Relaxed structures from a DFT study of Re on Zr's site in ZrO2 (P21/c)

They can include metastable forms and reference structures, such as a clean host or a free molecule. Learned potentials proposed many of the starting structures, and made any amorphous part.

A periodic cell (O96ReZr47, charge +2, net moment 1 μB), relaxed in r2SCAN:
144
Lattice="-4.2817 -10.4501 -5.2588 4.2817 -10.4501 5.2588 -11.1779 5.2251 5.2588" pbc="T T T"
Zr -3.381 -10.236 -3.727
O -4.949 -9.1 -2.779
O -4.463 -11.801 -2.532
O -4.478 -6.553 -2.506
O -2.627 -14.809 -1.81
O -7.772 -9.571 -1.827
O -2.633 -9.569 -1.822
O -2.605 -4.289 -1.836
Zr -6.053 -10.667 -1.533
Zr -6.069 -5.457 -1.517
Zr -3.807 -13.287 -1.094
Zr -8.973 -8.062 -1.103
Zr -3.814 -8.049 -1.103
O -2.1 -17.409 -0.816
O -7.236 -12.179 -0.816
O -2.075 -12.194 -0.815
O -12.412 -6.951 -0.801
O -7.249 -6.96 -0.805
O -2.092 -6.938 -0.804
O -0.344 -19.741 -0.228
O -5.386 -14.418 -0.11
O -0.228 -14.417 -0.114
O -10.554 -9.179 -0.114
O -5.379 -9.18 -0.127
O -0.246 -9.179 -0.112
O -10.56 -3.954 -0.115
O -5.383 -3.954 -0.127
O -0.247 -3.939 -0.113
O -4.903 -11.72 0.11
O -10.073 -6.495 0.115
O -4.919 -6.491 0.127
O -3.059 -13.939 0.818
O -8.214 -8.728 0.805
O -3.044 -8.713 0.811
O -13.446 -3.475 0.799
O -8.214 -3.499 0.804
O -3.043 -3.458 0.762
Zr -1.361 -18.058 1.108
Zr -6.481 -12.837 1.101
Zr -1.341 -12.842 1.1
Zr -11.636 -7.617 1.108
Zr -6.493 -7.618 1.111
Zr -1.331 -7.61 1.104
Zr -11.664 -2.393 1.094
Zr -6.497 -2.392 1.106
Zr -1.321 -2.413 1.142
Zr -4.26 -15.453 1.531
Zr 0.892 -15.464 1.524
Zr -9.403 -10.234 1.519
Zr -4.244 -10.226 1.521
Zr 0.887 -10.238 1.502
Zr -9.408 -5.003 1.526
Zr -4.245 -4.997 1.524
Zr 0.902 -5.014 1.536
Zr -4.255 0.212 1.53
O -2.531 -16.564 1.821
O -7.681 -11.337 1.82
O -2.495 -11.31 1.815
O -12.846 -6.099 1.812
O -7.691 -6.119 1.837
O -2.522 -6.094 1.813
O -7.685 -0.889 1.825
O -2.517 -0.886 1.795
O -5.834 -14.333 2.513
O -0.68 -14.324 2.521
O -10.984 -9.12 2.512
O -5.819 -9.108 2.513
O -0.553 -9.11 2.545
O -10.996 -3.879 2.507
O -5.827 -3.88 2.507
O -0.674 -3.876 2.521
O -5.83 1.338 2.518
O -5.36 -17.018 2.74
O -10.511 -11.834 2.731
O -5.341 -11.792 2.743
O -10.517 -6.574 2.746
O -10.518 -1.339 2.745
O -5.348 -1.342 2.74
O -0.159 -11.786 2.752
O -5.35 -6.558 2.761
O -0.205 -6.564 2.752
O -8.654 -14.789 3.424
O -3.503 -14.797 3.436
O -8.651 -9.564 3.443
O -3.477 -9.554 3.432
O -8.658 -4.338 3.438
O -3.487 -4.324 3.418
O 1.864 -9.599 3.497
O -8.654 0.867 3.453
Zr -6.925 -15.897 3.733
Zr -12.073 -10.673 3.724
Zr -6.931 -10.679 3.727
Zr -1.775 -10.672 3.741
Zr -12.085 -5.439 3.728
Zr -6.931 -5.438 3.737
Zr -1.781 -5.444 3.736
Zr -12.082 -0.213 3.734
Zr -6.921 -0.226 3.74
Zr -9.854 -13.303 4.135
Zr 0.415 -13.302 4.132
Zr -9.849 -2.828 4.149
Zr -4.686 -2.824 4.149
Zr -4.693 -13.285 4.155
Zr -9.845 -8.061 4.15
Zr -4.685 -8.058 4.156
Zr 0.462 -8.02 4.192
Zr -9.817 2.371 4.176
O -8.134 -12.195 4.439
O -2.957 -12.181 4.446
O 2.288 -12.079 4.383
O -8.144 -6.919 4.496
O -2.968 -6.946 4.46
O -8.122 -1.742 4.458
O -6.277 -9.176 5.144
O -1.11 -9.187 5.143
O -6.261 -3.952 5.146
O -11.001 4.006 5.3
O -10.957 -11.752 5.371
O -5.804 -11.721 5.375
O -0.614 -11.727 5.366
O -10.926 -6.482 5.385
O -5.793 -6.504 5.417
O -0.617 -6.517 5.368
O -10.94 -1.263 5.378
O -5.788 -1.27 5.371
O -9.096 -8.695 6.081
O -3.935 -8.732 6.067
O 1.21 -8.717 6.061
O -9.094 -3.512 6.086
O -3.929 -3.499 6.06
O -9.113 1.757 6.082
Zr -7.359 -7.655 6.345
Zr -2.216 -7.629 6.369
Zr -7.372 -2.405 6.356
Zr -5.121 -10.242 6.785
Zr -5.109 -4.987 6.776
O -8.558 -11.318 7.075
O -3.431 -6.136 7.095
O -8.552 -0.88 7.071
O -8.499 -6.062 7.196
O -6.673 -9.073 7.774
O -6.756 -3.958 7.796
O -6.334 -6.499 8.099
Re -7.816 -5.49 8.977

A periodic cell (O96ReZr47, charge +1, net moment 2 μB), relaxed in r2SCAN:
144
Lattice="-4.2817 -10.4501 -5.2588 4.2817 -10.4501 5.2588 -11.1779 5.2251 5.2588" pbc="T T T"
Zr -3.39 -10.225 -3.734
O -4.956 -9.098 -2.755
O -4.465 -11.793 -2.55
O -4.477 -6.56 -2.506
O -2.63 -14.805 -1.813
O -7.778 -9.57 -1.814
O -2.635 -9.57 -1.819
O -2.62 -4.331 -1.82
Zr -6.055 -10.667 -1.531
Zr -6.055 -5.44 -1.518
Zr -3.816 -13.283 -1.109
Zr -8.971 -8.057 -1.101
Zr -3.816 -8.051 -1.099
O -2.092 -17.411 -0.815
O -7.242 -12.182 -0.811
O -2.08 -12.192 -0.82
O -12.401 -6.96 -0.814
O -7.247 -6.951 -0.805
O -2.085 -6.956 -0.808
O -0.302 -19.695 -0.161
O -5.391 -14.412 -0.117
O -0.233 -14.412 -0.117
O -10.552 -9.179 -0.115
O -5.387 -9.179 -0.118
O -0.244 -9.182 -0.111
O -10.557 -3.955 -0.117
O -5.378 -3.949 -0.12
O -0.241 -3.941 -0.123
O -4.907 -11.718 0.103
O -10.072 -6.492 0.118
O -4.916 -6.49 0.126
O -3.065 -13.938 0.809
O -8.218 -8.721 0.811
O -3.052 -8.714 0.818
O -13.417 -3.472 0.813
O -8.214 -3.503 0.804
O -3.05 -3.464 0.792
Zr -1.352 -18.064 1.109
Zr -6.486 -12.84 1.101
Zr -1.343 -12.844 1.103
Zr -11.645 -7.615 1.105
Zr -6.492 -7.616 1.108
Zr -1.33 -7.615 1.106
Zr -11.654 -2.391 1.099
Zr -6.49 -2.398 1.104
Zr -1.341 -2.377 1.092
Zr -4.253 -15.455 1.525
Zr 0.895 -15.46 1.529
Zr -9.406 -10.231 1.522
Zr -4.25 -10.227 1.523
Zr 0.893 -10.244 1.532
Zr -9.409 -5.004 1.528
Zr -4.247 -4.996 1.526
Zr 0.893 -5.001 1.53
Zr -4.257 0.216 1.53
O -2.523 -16.551 1.818
O -7.681 -11.33 1.819
O -2.513 -11.319 1.815
O -12.843 -6.092 1.803
O -7.693 -6.12 1.841
O -2.52 -6.093 1.81
O -7.683 -0.89 1.826
O -2.529 -0.877 1.82
O -5.832 -14.334 2.511
O -0.671 -14.321 2.517
O -10.985 -9.117 2.511
O -5.824 -9.106 2.515
O -0.593 -9.113 2.532
O -10.991 -3.882 2.511
O -5.831 -3.882 2.517
O -0.677 -3.872 2.509
O -5.831 1.34 2.516
O -5.356 -17.018 2.742
O -10.512 -11.835 2.737
O -5.347 -11.794 2.741
O -10.517 -6.574 2.75
O -0.198 -6.571 2.75
O -10.509 -1.346 2.746
O -5.349 -1.345 2.748
O -0.187 -11.787 2.751
O -5.352 -6.562 2.756
O -8.659 -14.792 3.432
O -3.498 -14.793 3.435
O -8.653 -9.564 3.446
O -3.488 -9.563 3.437
O -8.655 -4.338 3.44
O -3.496 -4.338 3.434
O -8.654 0.868 3.45
O 1.775 -9.615 3.5
Zr -6.927 -15.896 3.732
Zr -12.078 -10.672 3.727
Zr -6.932 -10.676 3.731
Zr -1.778 -10.675 3.742
Zr -12.088 -5.44 3.73
Zr -6.929 -5.442 3.74
Zr -1.772 -5.444 3.731
Zr -12.081 -0.218 3.734
Zr -6.923 -0.226 3.739
Zr 0.473 -13.268 4.143
Zr -9.858 -13.301 4.156
Zr -4.693 -13.287 4.153
Zr -9.846 -8.058 4.159
Zr -4.685 -8.058 4.156
Zr 0.48 -8.052 4.176
Zr -9.85 -2.835 4.155
Zr -4.687 -2.829 4.159
Zr -9.833 2.381 4.154
O -8.129 -12.19 4.444
O -2.966 -12.181 4.449
O 2.222 -12.114 4.421
O -2.962 -6.954 4.45
O -8.143 -6.92 4.501
O -8.123 -1.741 4.463
O -6.273 -9.178 5.144
O -1.111 -9.184 5.14
O -6.267 -3.957 5.161
O -10.992 4.026 5.266
O -10.949 -11.738 5.376
O -5.796 -11.721 5.374
O -0.634 -11.72 5.376
O -10.93 -6.486 5.391
O -5.788 -6.504 5.398
O -0.619 -6.508 5.369
O -10.939 -1.264 5.379
O -5.792 -1.27 5.377
O -9.094 -8.702 6.084
O -3.934 -8.725 6.07
O 1.205 -8.705 6.079
O -9.092 -3.516 6.087
O -3.937 -3.491 6.074
O -9.116 1.764 6.079
Zr -7.356 -7.642 6.363
Zr -2.207 -7.624 6.361
Zr -7.378 -2.4 6.362
Zr -5.118 -10.241 6.784
Zr -5.117 -5.004 6.786
O -8.551 -11.32 7.075
O -3.414 -6.118 7.08
O -8.554 -0.874 7.07
O -8.52 -6.1 7.205
O -6.683 -9.096 7.77
O -6.772 -3.956 7.818
O -6.269 -6.532 8.045
Re -7.781 -5.45 8.957

A periodic cell (O96ReZr47, net moment 3 μB), relaxed in r2SCAN:
144
Lattice="-4.2817 -10.4501 -5.2588 4.2817 -10.4501 5.2588 -11.1779 5.2251 5.2588" pbc="T T T"
Zr -3.389 -10.277 -3.742
O -4.957 -9.106 -2.755
O -4.495 -11.778 -2.463
O -4.473 -6.566 -2.511
O -2.628 -14.808 -1.809
O -7.785 -9.567 -1.816
O -2.631 -9.586 -1.809
O -2.611 -4.331 -1.831
Zr -6.064 -10.669 -1.511
Zr -6.04 -5.436 -1.522
Zr -3.82 -13.287 -1.098
Zr -8.964 -8.054 -1.101
Zr -3.815 -8.067 -1.114
O -2.09 -17.428 -0.816
O -7.254 -12.179 -0.797
O -2.085 -12.201 -0.815
O -12.386 -6.967 -0.813
O -7.237 -6.953 -0.81
O -2.092 -6.957 -0.819
O -0.258 -19.763 -0.161
O -5.396 -14.409 -0.112
O -0.235 -14.425 -0.116
O -10.532 -9.183 -0.119
O -5.391 -9.177 -0.116
O -0.257 -9.182 -0.12
O -10.554 -3.962 -0.116
O -0.239 -3.981 -0.115
O -5.369 -3.935 -0.129
O -4.921 -11.722 0.138
O -10.06 -6.495 0.117
O -4.911 -6.48 0.119
O -3.066 -13.943 0.821
O -8.21 -8.718 0.818
O -3.072 -8.707 0.816
O -13.4 -3.497 0.815
O -8.215 -3.495 0.811
O -3.035 -3.464 0.771
Zr -1.347 -18.09 1.103
Zr -1.341 -12.85 1.106
Zr -6.493 -12.847 1.112
Zr -11.636 -7.632 1.1
Zr -6.484 -7.611 1.106
Zr -1.352 -7.602 1.101
Zr -11.66 -2.4 1.099
Zr -6.485 -2.392 1.096
Zr -1.3 -2.35 1.1
Zr -4.249 -15.46 1.533
Zr 0.895 -15.465 1.526
Zr -9.402 -10.236 1.526
Zr -4.256 -10.229 1.53
Zr 0.837 -10.213 1.498
Zr -9.407 -5.008 1.527
Zr -4.243 -4.974 1.506
Zr 0.899 -5.001 1.524
Zr -4.25 0.218 1.527
O -2.517 -16.56 1.816
O -7.68 -11.334 1.825
O -2.521 -11.324 1.813
O -12.803 -6.104 1.821
O -7.679 -6.105 1.822
O -2.525 -6.079 1.804
O -7.678 -0.877 1.81
O -2.528 -0.874 1.83
O -5.828 -14.336 2.517
O -0.661 -14.32 2.514
O -10.977 -9.124 2.514
O -5.831 -9.106 2.518
O -0.684 -9.095 2.509
O -10.984 -3.884 2.513
O -5.829 -3.879 2.506
O -0.663 -3.864 2.514
O -5.831 1.345 2.511
O -5.355 -17.018 2.745
O -10.506 -11.826 2.74
O -0.192 -11.776 2.74
O -10.489 -6.581 2.75
O -0.211 -6.56 2.748
O -10.509 -1.344 2.746
O -5.353 -1.342 2.743
O -5.353 -11.797 2.757
O -5.346 -6.561 2.751
O -8.662 -14.797 3.426
O -3.495 -14.799 3.443
O -8.654 -9.58 3.448
O -3.502 -9.572 3.444
O 1.623 -9.561 3.444
O -8.653 -4.348 3.441
O -3.493 -4.323 3.422
O -8.656 0.88 3.439
Zr -6.93 -15.903 3.735
Zr -12.079 -10.688 3.73
Zr -6.933 -10.685 3.743
Zr -1.777 -10.671 3.737
Zr -12.085 -5.456 3.723
Zr -6.928 -5.449 3.734
Zr -1.779 -5.432 3.729
Zr -12.075 -0.222 3.734
Zr -6.935 -0.208 3.727
Zr 0.524 -13.243 4.144
Zr -9.866 -13.323 4.169
Zr -4.691 -13.288 4.16
Zr -9.839 -8.067 4.155
Zr -4.691 -8.058 4.154
Zr 0.443 -8.036 4.165
Zr -9.849 -2.835 4.15
Zr -4.695 -2.827 4.156
Zr -9.867 2.417 4.183
O -8.13 -12.202 4.446
O -2.964 -12.184 4.443
O 2.272 -12.087 4.412
O -2.965 -6.951 4.44
O -8.124 -1.735 4.442
O -8.115 -6.96 4.46
O -6.272 -9.184 5.149
O -1.126 -9.177 5.14
O -6.265 -3.963 5.143
O -10.949 -11.755 5.377
O -5.796 -11.726 5.381
O -0.628 -11.711 5.369
O -10.943 -6.495 5.374
O -5.788 -6.507 5.397
O -0.634 -6.493 5.377
O -10.939 -1.281 5.378
O -5.795 -1.268 5.372
O -10.797 3.804 5.539
O -9.091 -8.714 6.075
O -3.938 -8.715 6.067
O 1.199 -8.706 6.074
O -9.1 -3.507 6.065
O -3.942 -3.498 6.071
O -9.044 1.683 6.064
Zr -7.379 -2.384 6.346
Zr -7.36 -7.64 6.371
Zr -2.212 -7.623 6.362
Zr -5.121 -10.23 6.793
Zr -5.124 -5.015 6.787
O -8.552 -11.326 7.069
O -8.582 -6.106 7.076
O -3.409 -6.111 7.076
O -8.562 -0.897 7.083
O -6.694 -9.091 7.776
O -6.773 -3.902 7.769
O -6.266 -6.518 8.057
Re -7.881 -5.347 8.784
